Relaxed surfaces of SnSe2 (I-42d)

Miller indices refer to the conventional cell with roughly a = 6.0 Å, c = 10.8 Å. A slab's termination, or an adsorbate's site, needn't be the most stable one. Unless it was free, the lattice is the bulk crystal's, which may come from another functional.

A (101) slab (24 Se and 12 Sn atoms), relaxed in r2SCAN+rVV10 with the first 14 atoms held:
36
Lattice="6.7895 0 0 -1.8066 10.5116 0 0 0 29.6442" pbc="T T F"
Se 0.672 1.136 12.261
Se 3.164 6.392 12.261
Se 4.187 2.843 13.419
Se -0.112 8.099 13.419
Sn 1.807 2.362 14.182
Sn 4.298 7.618 14.182
Se 0.792 4.606 14.822
Se 3.283 9.862 14.822
Sn 5.201 3.971 15.462
Sn 0.903 9.227 15.462
Se 1.576 0.862 16.225
Se 4.067 6.118 16.225
Se 4.971 2.317 17.383
Se 0.672 7.573 17.383
Se 1.785 9.639 7.323
Se -0.246 1.62 8.301
Se 2.211 7.521 8.295
Sn -0.4 6.286 8.607
Sn 4.245 0.908 9.125
Se 3.112 3.17 9.288
Se -0.961 8.602 9.802
Sn 0.783 2.797 10.317
Sn 3.489 8.201 10.528
Se 0.043 5.116 10.946
Se 2.325 10.276 11.368
Se 4.255 8.84 18.758
Se 1.517 4.415 19.056
Sn 1.771 8.816 19.336
Sn 5.985 3.515 19.4
Se 2.543 0.661 19.501
Se 4.517 5.193 20.534
Sn -1.442 10.282 20.551
Sn 2.623 3.43 21.208
Se 0.65 7.347 21.164
Se 5.908 1.81 21.37
Se -0.456 8.932 22.498

A (112) slab (20 Se and 10 Sn atoms), relaxed in r2SCAN+rVV10 with the first 12 atoms held:
30
Lattice="6.7895 0 0 0 8.2257 0 0 0 30.7985" pbc="T T F"
Se 6.678 4.014 13.685
Se 3.283 6.268 13.685
Se 6.559 0.099 13.841
Se 3.164 1.958 13.841
Sn 4.298 4.113 14.581
Sn 0.903 6.169 14.581
Se 0.792 2.155 16.957
Se 4.187 8.127 16.957
Se 4.067 4.211 17.114
Se 0.672 6.071 17.114
Sn 1.807 0 17.854
Sn 5.201 2.056 17.854
Se 5.873 8.002 6.983
Se 3.644 7.263 7.217
Se 5.723 3.919 7.373
Sn 0.57 5.956 7.711
Sn 4.123 5.286 8.756
Se 2.332 4.129 10.191
Se 5.78 2.059 10.318
Se 6.175 5.89 10.328
Se 2.368 8.182 10.456
Sn 3.44 2.108 11.3
Sn 6.762 8.193 11.325
Se 1.675 4.029 19.444
Se 1.598 8.156 20.401
Se 5.036 2.124 20.452
Se 5.018 6.361 20.866
Sn 6.441 4.21 20.979
Sn 2.551 5.818 20.997
Se 1.15 4.931 22.991

A (110) slab (32 Se and 16 Sn atoms), relaxed in r2SCAN+rVV10 with the first 18 atoms held:
48
Lattice="6.7895 0 0 3.6133 13.0894 0 0 0 30.9284" pbc="T T F"
Se 6.678 2.376 13.309
Se 8.485 8.921 13.309
Sn 4.298 3.272 13.408
Sn 6.105 9.817 13.408
Se 4.067 5.805 13.506
Se 5.874 12.35 13.506
Se 7.462 5.805 15.366
Se 9.269 12.35 15.366
Sn 0.903 3.272 15.464
Sn 2.71 9.817 15.464
Se 3.283 2.376 15.563
Se 5.09 8.921 15.563
Se 4.187 5.648 17.422
Se 5.993 12.193 17.422
Sn 0 0 17.521
Sn 1.807 6.545 17.521
Se 6.559 2.533 17.619
Se 8.365 9.077 17.619
Se 9.212 11.661 7.665
Se 7.701 3.744 7.835
Se 7.896 8.071 8.254
Sn 3.435 9.318 8.411
Se 6.044 12.357 9.137
Se 6.177 2.61 9.231
Se 4.307 5.612 9.16
Sn 1.722 5.804 9.237
Sn 6.8 0.061 9.352
Se 3.176 2.509 11.25
Se 5.048 9.043 11.201
Sn 5.246 6.488 11.349
Sn 7.063 13.062 11.363
Se 7.643 5.668 11.623
Se 9.469 12.32 11.606
Se 5.125 9.158 19.257
Se 3.222 2.589 19.391
Sn 5.164 6.644 19.544
Sn 3.389 0.06 19.565
Se 7.52 5.635 19.656
Se 9.364 12.202 19.675
Sn 4.349 3.258 21.589
Sn 5.801 9.902 21.618
Se 4.173 5.836 21.739
Se 5.895 12.461 21.749
Se 8.395 8.606 21.838
Se 6.656 2.324 21.907
Sn 7.794 4.445 22.883
Se 3.427 9.33 23.069
Se 2.947 2.789 23.615

A (001) slab (24 Se and 12 Sn atoms), relaxed in r2SCAN+rVV10 with the first 14 atoms held:
36
Lattice="5.8164 0 0 0 11.6329 0 0 0 30.486" pbc="T T F"
Sn 0 2.908 12.542
Sn 0 8.725 12.542
Se 1.593 1.454 13.892
Se 4.223 4.362 13.892
Se 1.593 7.271 13.892
Se 4.223 10.179 13.892
Sn 0 0 15.243
Sn 0 5.816 15.243
Se 4.362 1.593 16.593
Se 1.454 4.223 16.593
Se 4.362 7.41 16.593
Se 1.454 10.039 16.593
Sn 2.908 0 17.944
Sn 2.908 5.816 17.944
Se 2.248 6.414 8.202
Se 1.246 1.854 8.26
Sn 1.248 10.861 8.278
Se 4.025 4.905 8.423
Se 3.974 10.348 8.409
Sn 3.18 8.33 9.692
Sn 2.843 3.032 9.809
Se 4.33 1.397 11.113
Se 4.704 6.949 11.144
Se 1.684 10.028 11.066
Se 1.475 4.558 11.337
Se 1.379 1.521 19.228
Se 1.169 7.123 19.308
Se 4.384 10.001 19.275
Se 4.424 4.526 19.484
Sn 2.683 8.558 20.711
Sn 2.908 2.897 20.759
Se 4.634 7.72 22.043
Se 1.749 10.437 22.116
Se 5.029 2.029 22.173
Se 0.878 3.716 22.241
Sn 4.932 10.415 22.177

A (211) slab (20 Se and 10 Sn atoms), relaxed in r2SCAN+rVV10 with the first 11 atoms held:
30
Lattice="6.7895 0 0 -0.6848 10.6438 0 0 0 26.7296" pbc="T T F"
Se 3.844 9.699 11.31
Sn 5.201 5.242 11.566
Se 2.821 6.031 12.003
Sn 4.298 1.429 12.198
Se 1.918 2.294 12.453
Se 0.449 8.98 13.025
Se 6.336 5.091 13.839
Sn 0.903 0.634 14.095
Se 5.313 1.423 14.532
Sn 6.105 7.465 14.727
Se 3.725 8.33 14.982
Se 4.498 0.976 7.479
Sn 0.347 1.551 7.697
Se 3.004 7.525 8.019
Se 2.076 3.548 8.824
Sn 2.754 9.889 8.992
Se 0.262 10.304 9.367
Sn 1.81 5.914 9.622
Se 6.241 6.864 9.921
Se 5.568 2.917 10.601
Se 3.011 4.445 15.957
Se 1.855 0.574 16.494
Sn 2.77 6.866 16.799
Se 0.286 7.334 17.093
Sn 1.595 2.958 17.496
Sn 4.649 1.323 17.777
Se 6.044 3.527 18.13
Se 5.093 9.611 18.281
Se 3.551 8.068 19.033
Se 2.93 2.222 19.523

A (103) slab (40 Se and 20 Sn atoms), relaxed in r2SCAN+rVV10 with the first 24 atoms held:
60
Lattice="10.6658 0 0 3.1719 11.1921 0 0 0 29.5896" pbc="T T F"
Se 7.129 2.369 12.116
Se 8.715 7.965 12.116
Se 10.8 1.473 12.954
Se 12.386 7.069 12.954
Sn 3.311 5.107 13.264
Sn 4.897 10.703 13.264
Se 4.033 0.513 13.647
Se 5.619 6.109 13.647
Sn 7.058 4.045 14.029
Sn 8.644 9.641 14.029
Se 9.442 4.881 14.339
Se 11.028 10.477 14.339
Se 2.371 3.717 15.178
Se 3.957 9.313 15.178
Se 6.042 2.822 16.016
Se 7.628 8.418 16.016
Sn 7.633 0.86 16.326
Sn 9.219 6.456 16.326
Se 9.941 1.862 16.709
Se 11.527 7.458 16.709
Sn 2.3 5.394 17.091
Sn 3.886 10.99 17.091
Se 3.098 0.633 17.401
Se 4.684 6.229 17.401
Se 5.018 3.301 7.309
Sn 5.936 0.76 7.521
Se 5.084 8.437 7.899
Se 8.363 1.701 8.135
Sn 2.581 3.922 8.31
Se 9.213 7.933 8.277
Se 3.296 7.119 8.657
Se 1.633 1.449 8.77
Se 6.034 4.868 9.067
Sn 6.928 7.332 9.456
Sn 7.993 3.388 9.931
Se 4.993 0.307 9.98
Sn 9.628 9.488 10.237
Se 10.155 4.68 10.466
Se 11.993 10.334 10.587
Sn 0.937 2.598 10.877
Sn 2.764 8.284 10.932
Se 5.084 9.38 11.14
Se 3.345 3.507 11.216
Se 9.74 10.775 18.248
Se 8.361 5.122 18.293
Se 1.279 4.005 19.034
Se 2.954 9.89 19.154
Sn 3.071 2.214 19.376
Se 5.339 3.395 19.543
Sn 4.096 7.627 19.503
Sn 6.52 1.254 20.209
Sn 8.502 6.768 20.263
Se 6.441 8.394 20.404
Se 10.759 8.219 20.595
Se 8.849 1.175 21.183
Se 1.999 7.003 21.2
Sn 10.095 3.412 21.608
Se 2.861 1.125 21.686
Se 8.048 11.091 21.709
Se 8.073 4.987 22.018

A (112) slab (20 Se and 10 Sn atoms), relaxed in r2SCAN+rVV10 with the first 12 atoms held:
30
Lattice="6.7895 0 0 0 8.2257 0 0 0 30.6417" pbc="T T F"
Se 0.792 2.155 12.788
Se 4.187 8.127 12.788
Se 4.067 4.211 12.945
Se 0.672 6.071 12.945
Sn 1.807 0 13.685
Sn 5.201 2.056 13.685
Se 1.695 4.014 16.061
Se 5.09 6.268 16.061
Se 1.576 0.099 16.217
Se 4.971 1.958 16.217
Sn 6.105 4.113 16.957
Sn 2.71 6.169 16.957
Sn 5.806 1.895 7.994
Se 0.355 7.949 8.594
Se 3.567 1.923 9.39
Se 3.428 6.24 9.553
Se 0.047 3.902 9.852
Sn 4.331 4.059 10.449
Sn 0.997 6.294 10.383
Se 5.838 8.127 19.393
Se 5.772 4.205 19.462
Se 2.246 6.154 19.476
Se 2.468 2.206 19.67
Sn 0.003 2.039 20.363
Sn 3.493 8.194 20.378
Sn 1.746 4.453 22.476
Se 6.529 2.677 22.783
Se 4.906 5.756 22.795
Se 3.647 7.742 22.909
Se 0.346 6.591 22.96

A (116) slab (28 Se and 14 Sn atoms), relaxed in r2SCAN+rVV10 with the first 18 atoms held:
42
Lattice="8.2257 0 0 0 13.4692 0 0 0 26.2784" pbc="T T F"
Se 1.958 1.715 10.812
Se 0.099 8.45 10.812
Se 6.268 1.535 10.891
Se 4.014 8.269 10.891
Sn 4.113 2.167 12.089
Sn 6.169 8.901 12.089
Se 8.127 4.502 12.54
Se 4.211 4.682 12.461
Se 2.155 11.236 12.54
Se 6.071 11.417 12.461
Sn 2.056 5.134 13.738
Sn 0 11.868 13.738
Se 0.099 0.915 14.111
Se 1.958 7.649 14.111
Se 4.014 0.734 14.19
Se 6.268 7.469 14.19
Sn 6.169 1.366 15.388
Sn 4.113 8.101 15.388
Se 6.682 1.888 6.843
Sn 0.911 1.064 7.553
Se 0.827 4.45 8.747
Sn 4.983 9.67 8.845
Se 4.014 12.06 8.923
Sn 6.709 3.233 8.954
Se 8.148 12.609 9.02
Se 5.536 5.455 9.454
Sn 7.884 5.949 10.445
Sn 2.039 12.622 10.419
Se 3.934 10.694 15.672
Se 7.852 10.482 15.82
Se 2.262 3.701 15.873
Se 6.177 3.834 15.875
Sn 1.804 10.918 17.065
Se 2.062 0.082 17.212
Sn 0.107 3.757 17.222
Sn 7.372 7.138 17.318
Se 6.366 0.115 17.645
Se 4.633 6.98 17.567
Se 0.183 1.037 18.321
Se 7.5 9.099 19.118
Se 1.6 9.339 19.054
Se 8.036 5.169 19.209

A (001) slab (12 Se and 6 Sn atoms), relaxed in r2SCAN+rVV10 with the first 6 atoms held:
18
Lattice="5.8164 0 0 0 5.8164 0 0 0 29.1355" pbc="T T F"
Sn 2.908 0 12.542
Se 4.362 1.593 13.892
Se 1.454 4.223 13.892
Sn 0 0 15.243
Se 1.593 1.454 16.593
Se 4.223 4.362 16.593
Se 4.041 1.211 8.32
Sn 1.028 0.924 8.427
Se 1.142 3.973 8.465
Sn 3.131 3.074 9.729
Se 1.425 1.626 11.214
Se 4.618 4.423 11.262
Sn 5.8 2.887 17.939
Se 4.364 1.337 19.312
Se 1.275 4.397 19.491
Sn 2.91 2.876 20.756
Se 3.787 4.957 22.195
Se 2.138 0.795 22.26

A (001) slab (24 Se and 12 Sn atoms), relaxed in r2SCAN+rVV10:
36
Lattice="5.8164 0 0 0 11.6329 0 0 0 30.486" pbc="T T F"
Se 0.885 11.011 6.895
Se 5.074 1.042 7.142
Sn 2.991 11.604 8.421
Sn 1.189 4.912 9.64
Se 4.467 9.895 9.597
Se 4.108 4.672 9.683
Se 1.134 7.544 9.669
Se 1.599 1.4 10.02
Sn 2.888 8.6 11.11
Sn 3.352 2.811 11.168
Se 1.758 4.415 12.506
Se 4.667 1.23 12.604
Se 4.381 7.105 12.573
Se 1.611 10.297 12.557
Sn 0.083 8.729 13.83
Sn 0.229 2.893 13.937
Se 1.749 7.234 15.107
Se 4.418 4.362 15.243
Se 4.351 10.179 15.243
Se 1.749 1.49 15.379
Sn 0.229 5.832 16.549
Sn 0.083 11.628 16.656
Se 4.381 1.62 17.913
Se 4.667 7.495 17.882
Se 1.611 10.061 17.929
Se 1.758 4.31 17.98
Sn 3.352 5.914 19.318
Sn 2.888 0.124 19.376
Se 1.599 7.325 20.466
Se 1.134 1.18 20.817
Sn 1.189 3.813 20.846
Se 4.108 4.053 20.803
Se 4.467 10.463 20.889
Sn 2.991 8.754 22.065
Se 5.074 7.683 23.344
Se 0.885 9.347 23.591
